Relaxed structures from a DFT study of interstitial O near the interface of amorphous SiO2 on amorphous InGaZnO4

They can include metastable forms and reference structures, such as a clean host or a free molecule. Learned potentials proposed many of the starting structures, and made any amorphous part.

A periodic cell (Ga20In20O151Si35Zn20), relaxed in r2SCAN:
246
Lattice="11 0 0 0 11 0 0 0 26.3236" pbc="T T T"
O 7.695 10.045 0.099
O 4.772 10.299 0.057
O 6.777 1.905 0.41
O 1.586 7.449 0.532
O 4.659 3.733 0.59
Zn 0.46 5.761 0.588
Ga 6.308 0.166 0.725
Zn 8.774 2.371 0.741
O 2.127 2.487 0.726
O 2.054 10.359 0.757
O 9.556 6.056 0.942
O 10.126 0.956 1.015
In 5.448 5.797 0.964
O 6.726 7.466 1.103
O 10.002 9.064 1.156
In 1.199 0.924 1.812
Ga 0.996 8.677 1.941
Zn 2.984 3.808 2.018
In 8.683 7.56 1.962
O 1.069 4.764 2.219
O 9.04 3.358 2.345
O 6.113 10.81 2.479
O 4.332 5.476 2.682
Zn 4.62 9.498 2.761
O 2.715 8.536 2.857
Ga 10.71 3.696 2.971
O 10.936 7.492 3.083
O 0.681 10.262 3.134
O 6.062 2.902 3.167
O 3.521 0.059 3.279
O 0.523 2.1 3.4
Zn 7.877 2.545 3.625
O 3.352 2.859 3.641
Zn 3.692 7.061 3.736
O 8.185 8.591 3.692
Ga 5.515 4.534 3.817
Zn 7.419 10.341 3.888
In 5.01 1.31 4
O 7.01 5.662 3.952
Zn 0.819 5.965 3.961
Ga 2.267 10.035 4.133
O 8.598 0.855 4.286
O 5.156 8.288 4.258
O 10.394 4.604 4.591
In 10.668 0.689 4.747
In 9.982 8.251 4.816
O 2.454 6.205 4.938
Zn 6.834 7.441 4.891
Ga 2.583 2.299 5.181
O 6.158 10.965 5.268
O 1.779 0.642 5.407
In 8.386 4.995 5.438
O 4.823 4.689 5.516
O 7.312 3.177 5.617
O 2.644 9.108 5.671
O 10.623 9.894 5.808
O 8.622 7.019 5.881
O 4.282 1.953 5.984
Zn 5.044 9.381 5.963
O 0.227 7.059 6.104
O 1.893 3.622 6.341
Ga 3.182 5.043 6.292
In 7.927 1.266 6.409
O 10.123 1.931 6.364
Zn 10.896 3.722 6.419
Ga 1.937 7.605 6.492
Ga 5.626 3.528 6.77
O 6.218 7.968 6.93
O 9.456 4.824 7.329
In 2.01 10.536 7.26
O 3.054 6.462 7.437
Ga 10.03 6.673 7.51
O 8.181 10.505 7.465
O 4.259 10.175 7.58
Ga 4.521 0.996 7.689
O 6.158 1.851 7.658
O 6.618 4.934 7.677
Zn 10.053 9.86 7.681
O 4.03 3.963 7.945
Ga 7.528 8.832 7.888
O 2.758 1.298 8.245
O 1.591 8.661 8.173
Zn 5.635 6.616 8.333
O 9.233 8.152 8.315
Zn 10.377 1.697 8.393
O 0.337 0.036 8.482
O 8.506 2.239 8.492
Ga 2.414 3.082 8.454
Ga 7.966 4.045 8.636
O 0.569 3.292 8.764
O 0.377 6.187 8.782
In 2.292 6.997 9.394
Ga 6.83 1.476 9.45
O 4.367 7.641 9.491
O 6.846 9.091 9.597
O 5.043 0.721 9.713
Ga 10.774 4.714 9.669
In 4.767 9.622 9.742
Zn 4.856 4.142 9.87
O 6.636 3.31 9.957
O 8.943 4.921 9.959
Zn 0.938 9.669 9.986
O 3.142 3.067 10.263
O 6.25 6.073 10.447
O 3.447 5.597 10.594
O 2.845 10.127 10.734
O 10.306 10.328 10.84
O 7.681 0.692 10.888
In 3.134 1.141 10.949
In 8.366 9.603 10.904
O 1.378 8.019 11.094
Ga 7.903 5.85 11.239
O 0.525 4.99 11.336
Ga 4.76 6.742 11.325
O 9.763 2.531 11.417
Zn 2.355 4.287 11.536
O 8.943 7.31 11.665
Ga 10.558 0.9 11.803
In 7.737 2.678 11.832
O 1.258 1.6 11.946
O 4.749 8.504 12.042
O 5.705 2.509 12.364
In 0.131 6.914 12.351
Zn 10.575 3.839 12.617
O 7.594 4.657 12.614
In 2.682 8.941 12.718
O 7.556 9.464 12.824
O 3.587 1.106 13.039
O 4.543 5.718 13.087
O 9.908 0.061 13.386
O 2.166 6.87 13.404
Si 5.087 1.53 13.536
O 2.424 4.167 13.467
Ga 5.741 9.193 13.529
O 10.215 5.503 13.645
Zn 8.496 7.893 13.561
O 5.909 0.127 13.66
Zn 7.889 0.21 13.662
O 10.391 8.397 13.686
O 1.353 10.177 13.746
In 5.925 4.216 13.901
Si 3.089 5.622 13.903
In 1.882 2.014 13.974
O 8.195 2.094 14.003
O 10.838 2.681 14.147
Si 10.817 9.897 14.124
O 6.626 7.751 14.408
O 4.055 9.199 14.501
O 5.058 2.525 14.785
Si 9.441 2.539 14.97
Si 9.733 5.443 15.185
O 8.634 6.641 15.419
O 9.057 4.018 15.528
O 6.332 5.29 15.544
O 3.394 5.628 15.495
Si 6.979 6.721 15.627
O 10.349 10.031 15.687
O 2.068 1.991 15.96
O 0.015 5.652 16.133
Si 4.024 9.666 16.069
O 9.682 1.541 16.216
O 5.352 10.563 16.273
O 2.709 10.489 16.491
O 7.871 10.732 16.467
Si 9.473 10.994 16.638
Si 3.568 5.088 17.016
Si 2.439 0.975 17.123
O 4.384 3.719 17.075
O 6.624 7.391 17.054
O 4.184 8.431 17.086
Si 6.487 0.155 17.233
O 6.295 1.755 17.379
O 2.07 4.897 17.632
Si 0.557 5.466 17.629
Si 4.942 2.487 17.925
Si 5.224 7.478 17.871
O 3.764 1.381 17.985
O 4.418 6.09 17.974
O 1.248 0.901 18.22
O 9.9 10.73 18.166
O 0.551 6.953 18.279
O 10.562 4.512 18.492
O 6.435 10.511 18.722
Si 10.895 0.669 19.037
O 10.054 2.03 19.288
O 5.688 8.057 19.325
O 5.331 3.015 19.418
O 2.579 8.107 19.58
Si 1.158 7.337 19.709
Si 10.306 3.541 19.758
Si 5.835 9.584 19.892
O 4.315 9.955 20.338
O 3.073 3.857 20.454
O 1.404 5.984 20.548
O 0.154 8.331 20.5
O 0.232 10.978 20.452
O 0.599 3.5 20.713
Si 4.663 3.764 20.663
O 9.07 4.057 20.698
O 5.158 5.302 20.819
Si 3.303 8.811 20.854
Si 1.762 4.518 21.098
O 6.698 9.747 21.243
Si 0.58 9.672 21.317
O 4.006 7.629 21.73
O 2.149 9.558 21.707
O 4.964 2.956 22.033
Si 4.959 6.359 22.023
Si 8.799 3.88 22.282
O 6.444 6.884 22.32
O 7.54 2.919 22.54
O 1.911 4.681 22.696
O 8.851 7.913 22.663
O 10.783 9.734 22.705
Si 6.711 10.294 22.784
O 6.049 0.764 22.921
Si 6.094 2.365 23.015
O 10.134 3.363 23.026
O 8.478 5.313 23.032
Si 7.796 6.799 23.143
O 8.297 10.476 23.131
O 4.364 5.532 23.311
Si 9.38 9.302 23.32
O 6.022 9.277 23.811
Si 2.921 5.037 23.892
O 5.771 2.852 24.532
Si 10.567 3.408 24.592
O 2.371 6.323 24.725
O 7.531 6.897 24.749
O 0.764 2.347 24.808
O 2.998 3.682 24.795
O 9.597 9.035 24.902
O 2.998 0.905 25.143
O 2.882 9.049 25.073
O 10.9 4.914 25.154
Si 2.267 2.363 25.427
O 9.148 3.144 25.375
In 8.708 5.298 25.581
In 6.178 8.426 25.629
Si 2.782 7.542 25.715
Si 3.169 10.447 25.896
O 10.125 0.303 26.005
Si 5.956 3.209 26.099
O 4.335 7.243 26.189
O 6.899 4.543 26.307
Si 9.341 9.872 26.252

A periodic cell (Ga20In20O151Si35Zn20), relaxed in r2SCAN:
246
Lattice="11 0 0 0 11 0 0 0 26.3236" pbc="T T T"
O 6.842 4.601 0.021
O 4.566 10.322 0.04
Si 9.794 10.115 0.17
O 10.087 0.639 0.428
O 6.664 1.944 0.413
Zn 8.876 2.079 0.584
O 4.601 3.804 0.558
O 1.643 7.356 0.561
Ga 6.006 0.275 0.698
O 2.183 2.457 0.721
Zn 0.392 5.808 0.66
O 8.215 9.8 0.78
O 1.977 10.381 0.798
In 5.369 5.847 0.959
O 9.485 6.156 0.99
O 6.517 7.584 1.125
O 10.411 8.996 1.148
In 8.561 7.77 1.746
Zn 2.986 3.864 1.974
Ga 1.104 8.668 1.954
In 1.869 0.974 2.201
O 9.053 3.195 2.151
O 1.041 4.688 2.193
O 6.052 10.792 2.441
O 4.298 5.409 2.701
Zn 4.685 9.357 2.713
O 2.838 8.469 2.842
Ga 10.68 3.572 2.879
O 0.146 7.445 3.136
O 6.002 2.834 3.159
O 0.801 10.234 3.205
O 3.537 10.945 3.301
O 0.457 1.993 3.357
O 3.137 2.546 3.455
Zn 7.864 2.49 3.471
O 8.234 8.584 3.61
Ga 5.556 4.5 3.791
Zn 3.712 6.991 3.81
Zn 7.44 10.313 3.81
O 7.017 5.609 3.905
Zn 0.848 5.837 3.941
In 5.044 1.206 4.022
O 8.587 0.836 4.222
Ga 2.314 9.873 4.201
O 5.199 8.215 4.28
O 10.367 4.493 4.511
In 10.67 0.575 4.684
In 10.024 8.141 4.734
Zn 6.894 7.409 4.833
O 2.461 6.111 4.965
Ga 2.571 2.209 5.185
O 6.201 10.877 5.25
O 1.792 0.544 5.43
In 8.407 4.941 5.378
O 4.785 4.558 5.461
O 7.313 3.138 5.57
O 2.705 8.982 5.721
O 8.614 6.97 5.796
O 10.566 9.803 5.765
O 4.273 1.875 5.929
Zn 5.09 9.305 5.993
O 0.22 6.972 6.11
O 10.129 1.836 6.324
O 1.879 3.548 6.301
Zn 10.874 3.637 6.348
Ga 3.191 4.962 6.322
In 7.946 1.219 6.351
Ga 1.922 7.504 6.519
Ga 5.67 3.496 6.74
O 6.242 7.931 6.967
O 9.459 4.777 7.284
In 2.039 10.467 7.281
O 3.052 6.381 7.466
Ga 10.04 6.613 7.514
O 8.185 10.504 7.504
O 6.165 1.817 7.61
Zn 10.059 9.802 7.635
O 4.28 10.144 7.581
Ga 4.529 0.967 7.685
O 6.614 4.906 7.655
O 4.025 3.885 7.908
Ga 7.539 8.822 7.905
O 2.766 1.254 8.236
O 1.583 8.6 8.173
O 9.233 8.099 8.283
Zn 10.376 1.636 8.353
Zn 5.671 6.605 8.37
O 8.514 2.221 8.461
Ga 2.402 3.029 8.453
O 0.338 10.975 8.461
Ga 7.981 4.027 8.601
O 0.563 3.236 8.756
O 0.384 6.135 8.787
Ga 6.86 1.457 9.408
In 2.296 6.96 9.411
O 4.362 7.632 9.503
O 6.862 9.074 9.618
O 5.063 0.711 9.692
Ga 10.785 4.66 9.675
Zn 4.854 4.102 9.848
In 4.785 9.609 9.759
O 6.64 3.292 9.921
O 8.951 4.912 9.927
Zn 0.932 9.649 9.984
O 3.138 3.045 10.249
O 6.273 6.087 10.424
O 3.484 5.561 10.587
O 2.852 10.119 10.734
O 10.318 10.337 10.844
O 7.691 0.696 10.87
In 8.377 9.619 10.914
In 3.147 1.128 10.955
O 1.385 8.011 11.087
Ga 7.925 5.852 11.212
O 0.539 4.977 11.335
Ga 4.778 6.735 11.321
O 9.769 2.541 11.408
Zn 2.37 4.271 11.535
O 8.958 7.309 11.658
Ga 10.569 0.913 11.802
In 7.735 2.677 11.805
O 1.27 1.607 11.943
O 4.762 8.507 12.041
O 5.705 2.524 12.345
In 0.138 6.915 12.345
Zn 10.565 3.849 12.618
O 7.608 4.658 12.586
In 2.691 8.945 12.722
O 7.573 9.474 12.833
O 3.599 1.118 13.04
O 4.566 5.731 13.082
O 9.918 0.075 13.384
O 2.182 6.878 13.388
Si 5.101 1.546 13.527
O 2.45 4.179 13.464
Ga 5.75 9.207 13.527
O 5.923 0.141 13.638
O 10.221 5.515 13.641
Zn 8.503 7.894 13.555
Zn 7.901 0.224 13.674
O 10.399 8.406 13.676
O 1.36 10.181 13.748
In 5.954 4.228 13.895
Si 3.11 5.635 13.896
In 1.891 2.033 13.966
O 8.204 2.114 13.995
O 10.847 2.694 14.141
Si 10.821 9.905 14.122
O 6.625 7.761 14.402
O 4.063 9.225 14.504
O 5.092 2.538 14.777
Si 9.449 2.557 14.964
Si 9.742 5.465 15.184
O 8.638 6.661 15.408
O 9.072 4.037 15.526
O 6.346 5.304 15.542
O 3.408 5.665 15.488
Si 6.982 6.739 15.625
O 10.338 10.039 15.681
O 2.122 2.047 15.941
O 0.021 5.699 16.126
Si 4.033 9.71 16.069
O 9.693 1.556 16.206
O 5.356 10.618 16.253
O 2.72 10.538 16.493
O 7.872 10.764 16.478
Si 9.477 0.013 16.637
Si 3.574 5.133 17.013
O 6.632 7.416 17.049
Si 2.459 1.032 17.115
O 4.385 3.76 17.066
O 4.203 8.485 17.098
Si 6.483 0.199 17.231
O 6.302 1.801 17.379
O 2.074 4.96 17.627
Si 0.557 5.516 17.626
Si 4.953 2.54 17.927
Si 5.239 7.52 17.876
O 3.775 1.432 17.996
O 4.428 6.133 17.971
O 1.239 0.99 18.176
O 9.92 10.761 18.162
O 0.532 6.998 18.287
O 10.566 4.543 18.471
O 6.401 10.553 18.715
Si 10.906 0.727 19.017
O 10.033 2.067 19.28
O 5.707 8.094 19.328
O 5.355 3.093 19.407
O 2.562 8.106 19.617
Si 10.317 3.578 19.744
Si 1.115 7.381 19.73
Si 5.827 9.624 19.898
O 0.302 0.041 20.415
O 3.114 4.038 20.373
O 4.303 9.961 20.358
O 0.122 8.4 20.502
Si 4.69 3.862 20.644
O 1.298 6.026 20.584
O 0.644 3.497 20.652
O 9.105 4.137 20.691
O 5.265 5.367 20.859
Si 3.293 8.819 20.884
Si 1.761 4.561 21.057
O 6.712 9.823 21.231
Si 0.573 9.739 21.312
O 2.133 9.563 21.733
O 4.013 7.643 21.755
O 4.918 3.027 22.012
Si 4.997 6.401 22.073
Si 8.793 3.992 22.272
O 6.456 6.979 22.433
O 7.501 3.064 22.51
O 1.927 4.64 22.653
O 10.745 9.895 22.668
Si 6.671 10.38 22.772
O 6.033 0.866 22.875
O 8.889 8.057 22.917
Si 6.072 2.464 22.989
O 10.118 3.446 23.017
O 8.512 5.431 23.028
Si 7.825 6.898 23.247
O 8.236 10.585 23.183
O 4.361 5.54 23.324
Si 9.404 9.515 23.438
O 5.895 9.377 23.749
Si 2.907 5.011 23.864
O 5.756 2.941 24.512
Si 10.5 3.455 24.596
O 2.292 6.302 24.644
O 0.671 2.383 24.844
O 2.943 3.654 24.772
O 7.52 6.946 24.85
O 9.795 9.509 25.004
O 2.826 0.865 25.066
O 2.716 9.027 25.052
O 10.819 4.94 25.219
O 9.063 3.157 25.335
Si 2.187 2.347 25.421
In 5.996 8.427 25.531
In 8.666 5.283 25.668
Si 2.705 7.498 25.652
Si 2.99 10.435 25.858
Si 5.914 3.269 26.09
O 4.277 7.21 26.056
O 7.229 10.163 26.097

A periodic cell (Ga20In20O151Si35Zn20), relaxed in r2SCAN:
246
Lattice="11 0 0 0 11 0 0 0 26.3236" pbc="T T T"
Si 9.333 10.022 0.016
O 7.64 10.018 0.083
O 4.778 10.31 0.057
O 6.676 1.931 0.419
O 1.567 7.49 0.527
O 4.633 3.817 0.567
Zn 0.454 5.801 0.571
Ga 6.314 0.171 0.724
Zn 8.691 2.35 0.737
O 2.179 2.529 0.735
O 2.131 10.451 0.832
In 5.441 5.837 0.947
O 9.552 6.057 0.95
O 9.474 0.621 1.074
O 6.697 7.5 1.132
O 10.041 9.067 1.146
In 8.689 7.597 1.913
Ga 0.947 8.757 1.896
Zn 3.007 3.918 1.984
In 1.919 1.038 2.214
O 1.07 4.77 2.2
O 9.008 3.386 2.316
O 6.09 10.792 2.485
O 4.33 5.439 2.691
Zn 4.644 9.402 2.705
O 2.729 8.482 2.839
Ga 10.705 3.663 2.909
O 10.957 7.511 3.08
O 0.755 10.275 3.146
O 6.014 2.869 3.18
O 0.452 2.05 3.325
O 3.538 10.955 3.332
O 3.148 2.568 3.448
Zn 7.869 2.536 3.585
O 8.186 8.57 3.679
Ga 5.571 4.538 3.803
Zn 3.686 7.021 3.756
O 7.032 5.656 3.939
Zn 0.822 5.956 3.91
Zn 7.432 10.314 3.867
In 5.059 1.225 4.015
Ga 2.269 9.869 4.158
O 8.572 0.849 4.265
O 5.158 8.246 4.261
O 10.408 4.578 4.55
In 10.661 0.64 4.663
In 9.98 8.214 4.804
O 2.439 6.165 4.942
Zn 6.851 7.432 4.886
Ga 2.583 2.239 5.184
O 6.182 10.903 5.282
O 1.773 0.588 5.395
In 8.428 4.973 5.396
O 4.783 4.604 5.466
O 7.319 3.174 5.595
O 2.666 9.034 5.713
O 10.588 9.876 5.784
O 4.284 1.914 5.924
O 8.614 6.993 5.871
Zn 5.051 9.335 5.976
O 0.212 7.035 6.113
O 10.134 1.888 6.322
O 1.893 3.583 6.289
Ga 3.173 5.008 6.293
In 7.949 1.252 6.386
Zn 10.895 3.683 6.362
Ga 1.915 7.553 6.526
Ga 5.647 3.523 6.75
O 6.225 7.95 6.947
O 9.462 4.797 7.308
In 2.006 10.51 7.255
O 3.035 6.411 7.454
Ga 10.019 6.65 7.514
O 8.172 10.515 7.502
O 6.155 1.842 7.621
O 4.259 10.158 7.575
Ga 4.525 0.978 7.673
O 6.609 4.924 7.669
Zn 10.046 9.849 7.661
O 4.026 3.925 7.918
Ga 7.526 8.833 7.9
O 2.76 1.285 8.201
O 1.589 8.639 8.185
O 9.229 8.141 8.304
Zn 10.383 1.681 8.354
Zn 5.661 6.612 8.365
O 0.335 0.016 8.474
O 8.51 2.232 8.462
Ga 2.414 3.057 8.456
Ga 7.973 4.037 8.612
O 0.574 3.275 8.748
O 0.371 6.174 8.787
Ga 6.84 1.464 9.417
In 2.289 6.976 9.411
O 4.359 7.631 9.496
O 6.843 9.072 9.611
O 5.046 0.716 9.688
Ga 10.779 4.692 9.665
In 4.765 9.614 9.742
O 6.638 3.296 9.934
Zn 4.857 4.119 9.856
O 8.945 4.913 9.939
Zn 0.933 9.656 9.984
O 3.142 3.046 10.255
O 6.259 6.075 10.439
O 3.463 5.57 10.59
O 2.848 10.123 10.736
O 10.31 10.325 10.844
O 7.679 0.687 10.863
In 8.365 9.61 10.908
In 3.143 1.131 10.968
O 1.381 8.012 11.098
Ga 7.913 5.84 11.228
O 0.53 4.976 11.332
Ga 4.765 6.731 11.328
O 9.762 2.524 11.414
Zn 2.359 4.269 11.538
O 8.949 7.298 11.667
Ga 10.564 0.897 11.808
In 7.731 2.658 11.819
O 1.264 1.6 11.953
O 4.751 8.496 12.043
O 5.698 2.502 12.352
In 0.132 6.907 12.353
Zn 10.565 3.836 12.616
O 7.599 4.641 12.597
In 2.683 8.934 12.726
O 7.563 9.464 12.829
O 3.588 1.103 13.054
O 4.552 5.713 13.085
O 9.91 0.059 13.39
O 2.172 6.862 13.396
Si 5.092 1.529 13.536
O 2.436 4.16 13.468
Ga 5.742 9.191 13.528
O 10.223 5.499 13.648
Zn 8.498 7.887 13.56
O 5.914 0.125 13.652
Zn 7.894 0.201 13.696
O 10.394 8.394 13.689
O 1.354 10.173 13.751
In 5.94 4.214 13.899
Si 3.097 5.617 13.902
In 1.88 2.013 13.987
O 8.195 2.093 14.002
O 10.836 2.68 14.145
Si 10.818 9.894 14.131
O 6.623 7.75 14.406
O 4.055 9.202 14.501
O 5.076 2.526 14.783
Si 9.44 2.541 14.97
Si 9.735 5.444 15.189
O 8.633 6.643 15.409
O 9.055 4.02 15.524
O 6.334 5.291 15.542
O 3.395 5.636 15.493
Si 6.979 6.723 15.627
O 10.343 10.033 15.692
O 2.054 1.989 15.973
O 0.007 5.66 16.145
Si 4.025 9.673 16.07
O 9.684 1.545 16.216
O 5.349 10.578 16.263
O 2.708 10.491 16.495
O 7.867 10.747 16.463
Si 9.471 0 16.645
Si 3.564 5.102 17.018
Si 2.432 0.973 17.137
O 4.366 3.724 17.068
O 6.629 7.394 17.053
O 4.193 8.439 17.086
Si 6.48 0.168 17.23
O 6.287 1.768 17.377
O 2.067 4.929 17.637
Si 0.549 5.485 17.644
Si 4.933 2.5 17.925
Si 5.231 7.487 17.875
O 3.76 1.388 17.989
O 4.426 6.097 17.972
O 1.247 0.89 18.237
O 9.893 10.741 18.174
O 0.526 6.974 18.291
O 10.567 4.518 18.507
O 6.421 10.521 18.715
Si 10.89 0.671 19.056
O 10.057 2.039 19.299
O 5.693 8.069 19.326
O 5.324 3.041 19.411
O 2.558 8.117 19.591
Si 1.132 7.356 19.724
Si 10.311 3.549 19.776
Si 5.827 9.598 19.893
O 4.303 9.96 20.335
O 3.07 3.898 20.443
O 0.135 8.344 20.527
O 0.214 10.982 20.474
O 1.372 5.995 20.55
O 0.604 3.503 20.73
Si 4.658 3.789 20.659
O 9.077 4.073 20.713
O 5.168 5.321 20.828
Si 3.29 8.821 20.862
Si 1.757 4.538 21.104
O 6.696 9.777 21.236
Si 0.561 9.681 21.353
O 4.006 7.641 21.73
O 2.139 9.565 21.721
O 4.947 2.967 22.021
Si 4.967 6.378 22.032
Si 8.795 3.902 22.297
O 6.454 6.903 22.327
O 7.522 2.954 22.539
O 1.917 4.714 22.698
O 8.856 7.946 22.736
O 10.78 9.751 22.749
Si 6.712 10.317 22.782
O 6.044 0.788 22.923
Si 6.079 2.389 23.008
O 10.117 3.366 23.049
O 8.485 5.337 23.049
O 8.292 10.508 23.134
Si 7.796 6.823 23.17
O 4.369 5.555 23.322
Si 9.377 9.344 23.398
O 6.01 9.291 23.791
Si 2.923 5.06 23.899
O 5.75 2.895 24.517
Si 10.564 3.415 24.612
O 2.375 6.349 24.735
O 0.769 2.368 24.819
O 2.99 3.701 24.792
O 7.505 6.896 24.774
O 9.564 9.122 24.98
O 3.012 0.932 25.141
O 2.844 9.094 25.092
O 10.895 4.93 25.154
Si 2.268 2.379 25.44
O 9.155 3.155 25.413
In 8.705 5.3 25.588
In 6.196 8.463 25.622
Si 2.768 7.58 25.72
Si 3.174 10.483 25.91
O 10.125 0.423 26.018
Si 5.919 3.247 26.084
O 4.321 7.293 26.204
O 6.894 4.554 26.315

A periodic cell (Ga20In20O151Si35Zn20, charge +1, net moment 1 μB), relaxed in r2SCAN:
246
Lattice="11 0 0 0 11 0 0 0 26.3236" pbc="T T T"
O 6.94 4.521 0.013
O 7.583 10.019 0.006
O 4.758 10.315 0.008
O 6.662 1.935 0.398
O 4.629 3.846 0.517
O 1.527 7.488 0.53
Zn 0.415 5.778 0.61
Ga 6.264 0.178 0.707
O 2.223 2.525 0.742
Zn 8.526 2.723 0.785
O 2.115 10.461 0.815
In 5.418 5.825 0.944
O 9.499 6.047 0.917
O 9.491 0.92 1.087
O 6.646 7.503 1.105
O 9.864 9.056 1.187
Zn 2.985 3.92 2.016
In 8.603 7.496 1.983
Ga 1.031 8.671 1.981
In 1.955 1.024 2.223
O 1.048 4.748 2.215
O 8.96 3.452 2.441
O 6.12 10.759 2.46
O 4.337 5.398 2.695
Zn 4.699 9.362 2.755
Ga 10.712 3.631 2.947
O 2.774 8.447 2.859
O 10.961 7.462 3.076
O 0.779 10.212 3.141
O 0.344 1.942 3.196
O 6.01 2.838 3.173
O 3.567 10.929 3.311
O 3.091 2.549 3.466
Zn 7.854 2.482 3.663
O 8.179 8.533 3.715
Ga 5.6 4.518 3.807
Zn 3.717 6.981 3.789
O 7.062 5.643 3.931
Zn 7.436 10.282 3.893
In 5.071 1.196 4.032
Zn 0.816 5.924 3.988
Ga 2.298 9.87 4.178
O 8.581 0.805 4.305
O 5.183 8.195 4.282
O 10.45 4.522 4.592
In 10.677 0.618 4.688
In 9.996 8.202 4.809
O 2.466 6.129 4.952
Zn 6.865 7.395 4.958
Ga 2.619 2.226 5.233
O 6.157 10.85 5.27
O 1.796 0.571 5.374
In 8.456 4.939 5.405
O 4.811 4.581 5.466
O 7.338 3.146 5.598
O 2.711 9.016 5.716
O 10.653 9.843 5.787
O 4.32 1.898 5.929
O 8.651 6.956 5.873
Zn 5.047 9.299 6.006
O 0.241 7.003 6.09
O 10.167 1.861 6.342
O 1.92 3.574 6.313
Ga 3.21 4.996 6.317
In 7.993 1.247 6.437
Zn 10.924 3.657 6.444
Ga 1.936 7.541 6.537
Ga 5.665 3.507 6.77
O 6.251 7.926 6.961
O 9.476 4.775 7.317
In 2.029 10.489 7.268
O 3.074 6.412 7.458
Ga 10.043 6.625 7.508
O 8.219 10.469 7.457
O 6.177 1.818 7.631
O 4.269 10.14 7.601
Ga 4.545 0.956 7.702
O 6.636 4.91 7.661
Zn 10.087 9.808 7.669
O 4.049 3.915 7.921
Ga 7.551 8.816 7.918
O 2.77 1.285 8.164
O 1.586 8.617 8.168
O 9.254 8.111 8.299
Zn 10.397 1.651 8.403
Zn 5.678 6.598 8.392
O 8.527 2.219 8.474
Ga 2.429 3.049 8.463
O 0.359 10.995 8.481
Ga 7.987 4.03 8.63
O 0.58 3.265 8.74
O 0.405 6.144 8.763
Ga 6.835 1.466 9.446
In 2.304 6.972 9.416
O 4.368 7.632 9.506
O 6.865 9.09 9.617
O 5.043 0.717 9.699
Ga 10.791 4.686 9.671
In 4.783 9.608 9.786
O 6.648 3.299 9.937
Zn 4.864 4.114 9.881
O 8.959 4.924 9.941
Zn 0.939 9.664 10.01
O 3.145 3.037 10.253
O 6.271 6.08 10.433
O 3.481 5.56 10.589
O 2.851 10.127 10.744
O 10.312 10.347 10.845
O 7.679 0.689 10.878
In 8.375 9.615 10.943
In 3.145 1.132 10.996
O 1.384 8.012 11.088
Ga 7.924 5.848 11.232
O 0.542 4.983 11.331
Ga 4.776 6.73 11.335
O 9.764 2.534 11.407
Zn 2.367 4.268 11.538
O 8.949 7.314 11.667
Ga 10.566 0.911 11.824
In 7.735 2.655 11.844
O 1.266 1.617 11.957
O 4.765 8.509 12.037
O 5.692 2.509 12.346
In 0.137 6.917 12.355
Zn 10.564 3.848 12.611
O 7.599 4.647 12.596
In 2.691 8.939 12.735
O 7.574 9.471 12.859
O 3.589 1.111 13.069
O 4.56 5.726 13.084
O 9.911 0.066 13.398
O 2.178 6.871 13.388
Si 5.097 1.537 13.539
O 2.445 4.171 13.465
Ga 5.748 9.197 13.537
O 5.916 0.132 13.649
O 10.212 5.511 13.636
Zn 8.504 7.886 13.575
O 10.4 8.402 13.687
O 1.357 10.182 13.741
Zn 7.895 0.2 13.751
In 5.946 4.224 13.907
Si 3.103 5.628 13.9
In 1.881 2.034 13.991
O 8.197 2.102 14.007
O 10.837 2.694 14.138
Si 10.824 9.901 14.131
O 6.613 7.744 14.405
O 4.056 9.207 14.499
O 5.093 2.533 14.786
Si 9.445 2.556 14.97
Si 9.735 5.457 15.181
O 8.633 6.656 15.408
O 9.058 4.034 15.524
O 3.4 5.652 15.489
O 6.341 5.293 15.553
Si 6.977 6.729 15.631
O 10.355 10.039 15.693
O 2.068 2.018 15.97
O 0.018 5.674 16.122
Si 4.022 9.684 16.067
O 9.696 1.557 16.211
O 5.351 10.585 16.254
O 7.871 10.763 16.426
O 2.707 10.51 16.486
Si 9.476 0.012 16.633
Si 3.565 5.109 17.012
Si 2.436 0.993 17.128
O 4.371 3.733 17.056
O 6.626 7.405 17.054
O 4.189 8.453 17.086
Si 6.487 0.176 17.212
O 6.292 1.774 17.369
O 2.066 4.925 17.626
Si 0.557 5.503 17.621
Si 4.938 2.508 17.911
Si 5.226 7.495 17.871
O 3.764 1.397 17.986
O 4.419 6.107 17.97
O 1.238 0.919 18.215
O 9.878 10.765 18.168
O 0.559 6.998 18.254
O 10.554 4.564 18.494
O 6.446 10.52 18.695
Si 10.879 0.71 19.03
O 10.043 2.077 19.274
O 5.688 8.076 19.325
O 5.329 3.057 19.396
O 2.583 8.15 19.569
Si 1.161 7.38 19.686
Si 10.296 3.586 19.753
Si 5.843 9.608 19.875
O 4.329 9.988 20.336
O 0.211 0.025 20.449
O 3.052 3.873 20.429
O 1.405 6.02 20.517
O 0.157 8.37 20.482
Si 4.642 3.795 20.635
O 0.581 3.538 20.716
O 9.069 4.108 20.711
O 5.116 5.338 20.812
Si 3.302 8.855 20.845
Si 1.752 4.555 21.074
O 6.719 9.787 21.221
Si 0.576 9.714 21.296
O 3.99 7.671 21.734
O 2.145 9.61 21.69
O 4.953 2.984 22.001
Si 4.932 6.392 22.016
Si 8.799 3.913 22.289
O 6.432 6.899 22.293
O 7.534 2.956 22.532
O 1.9 4.734 22.672
O 8.846 7.944 22.689
O 10.772 9.773 22.684
Si 6.691 10.321 22.764
O 6.043 0.797 22.915
Si 6.082 2.399 22.978
O 10.122 3.386 23.052
O 8.469 5.347 23.067
Si 7.767 6.84 23.135
O 8.271 10.499 23.159
O 4.346 5.579 23.323
Si 9.379 9.346 23.31
O 5.973 9.29 23.757
Si 2.894 5.071 23.881
O 5.749 2.915 24.487
Si 10.549 3.421 24.619
O 2.33 6.349 24.728
O 7.481 6.949 24.743
O 2.947 3.703 24.768
O 0.722 2.349 24.891
O 9.653 9.124 24.902
O 2.983 0.935 25.114
O 2.811 9.089 25.084
O 10.881 4.933 25.166
Si 2.254 2.384 25.444
O 9.12 3.162 25.384
In 8.697 5.356 25.497
In 6.072 8.453 25.587
Si 2.723 7.576 25.709
Si 3.144 10.489 25.885
Si 5.907 3.257 26.047
O 9.848 0.408 26.222
O 4.274 7.279 26.198
Si 9.208 9.805 26.271
